Relaxed structures: P63/mmc Hf(0001) on P63/mmc Zr(0001)

7 cells of Hf(0001) on 7 of Zr(0001), with [4-510] along [5-4-10]; the film is strained by +1.7% and +1.7% in the plane and −0.6% along its normal. The learned potential PET-MAD placed the film on the substrate, for up to three pairs of terminations. DFT then relaxed up to 6 Å on each side of the interface, with the rest of the substrate held and the rest of the film rigid, and the same atoms of each slab alone.

The interface (Hf35Zr35), relaxed in r2SCAN+rVV10:
70
Lattice="-1.6182 8.4082 0 -6.4726 -5.6055 0 0 0 35.84" pbc="T T F"
Zr -6.484 -1.869 6.558
Zr -3.248 -1.869 6.558
Zr -4.866 0.934 6.558
Zr -1.63 0.934 6.558
Zr -6.484 3.737 6.558
Zr -3.248 3.737 6.558
Zr -1.63 6.539 6.558
Zr -6.472 -3.739 8.985
Zr -4.854 -0.936 8.985
Zr -1.617 -0.936 8.985
Zr -6.472 1.866 8.985
Zr -3.236 1.866 8.985
Zr -4.854 4.669 8.985
Zr -1.617 4.669 8.985
Zr -6.473 -1.868 11.593
Zr -3.236 -1.868 11.593
Zr -4.854 0.934 11.593
Zr -1.618 0.934 11.593
Zr -6.473 3.737 11.593
Zr -3.236 3.737 11.593
Zr -1.618 6.54 11.593
Zr -3.27 1.874 14.149
Zr -6.506 -3.718 14.169
Zr -4.838 -0.937 14.156
Zr -1.611 -0.9 14.164
Zr -6.474 1.85 14.171
Zr -4.852 4.702 14.177
Zr -1.623 4.683 14.168
Zr -6.468 3.716 16.59
Zr -3.107 -1.879 16.716
Zr -6.411 -1.81 16.685
Zr -4.915 0.835 16.725
Zr -1.68 1.02 16.727
Zr -3.203 3.659 16.679
Zr -1.693 6.558 16.697
Hf -1.345 -0.368 19.346
Hf -3.812 1.758 19.339
Hf -4.437 -1.42 19.355
Hf -6.838 0.501 19.357
Hf -0.935 2.911 19.355
Hf -3.425 4.993 19.351
Hf -6.438 3.722 19.456
Hf -5.508 -2.915 21.804
Hf -2.516 -1.733 21.821
Hf -5.031 0.295 21.82
Hf -2.012 1.454 21.825
Hf -7.592 2.245 21.811
Hf -4.547 3.465 21.804
Hf -1.567 4.676 21.803
Hf -4.35 -1.472 24.298
Hf -1.345 -0.271 24.298
Hf -6.893 0.53 24.298
Hf -3.888 1.731 24.298
Hf -0.883 2.933 24.298
Hf -6.431 3.733 24.298
Hf -3.425 4.935 24.298
Hf -5.504 -2.943 26.849
Hf -2.499 -1.742 26.849
Hf -5.042 0.26 26.849
Hf -2.037 1.462 26.849
Hf -7.585 2.262 26.849
Hf -4.58 3.464 26.849
Hf -1.575 4.665 26.849
Hf -4.348 -1.476 29.247
Hf -1.343 -0.275 29.247
Hf -6.891 0.526 29.247
Hf -3.886 1.727 29.247
Hf -0.881 2.929 29.247
Hf -6.429 3.729 29.247
Hf -3.424 4.931 29.247

The strained slab of P63/mmc Hf(0001) alone (Hf35), relaxed in r2SCAN+rVV10:
35
Lattice="-1.6182 8.4082 0 -6.4726 -5.6055 0 0 0 23.04" pbc="T T F"
Hf -4.365 -1.491 6.637
Hf -1.36 -0.29 6.637
Hf -6.908 0.51 6.637
Hf -3.903 1.711 6.638
Hf -0.898 2.913 6.637
Hf -6.446 3.714 6.637
Hf -3.44 4.915 6.637
Hf -5.504 -2.946 8.983
Hf -2.499 -1.744 8.983
Hf -5.041 0.257 8.984
Hf -2.036 1.459 8.984
Hf -7.584 2.259 8.984
Hf -4.579 3.461 8.983
Hf -1.574 4.662 8.984
Hf -4.352 -1.462 11.519
Hf -1.347 -0.261 11.519
Hf -6.895 0.54 11.519
Hf -3.89 1.741 11.519
Hf -0.885 2.942 11.519
Hf -6.432 3.743 11.519
Hf -3.427 4.944 11.519
Hf -5.506 -2.933 14.07
Hf -2.501 -1.732 14.07
Hf -5.044 0.27 14.07
Hf -2.039 1.471 14.07
Hf -7.587 2.272 14.07
Hf -4.582 3.473 14.07
Hf -1.576 4.674 14.07
Hf -4.35 -1.466 16.468
Hf -1.345 -0.265 16.468
Hf -6.893 0.536 16.468
Hf -3.888 1.737 16.468
Hf -0.883 2.938 16.468
Hf -6.431 3.739 16.468
Hf -3.425 4.94 16.468
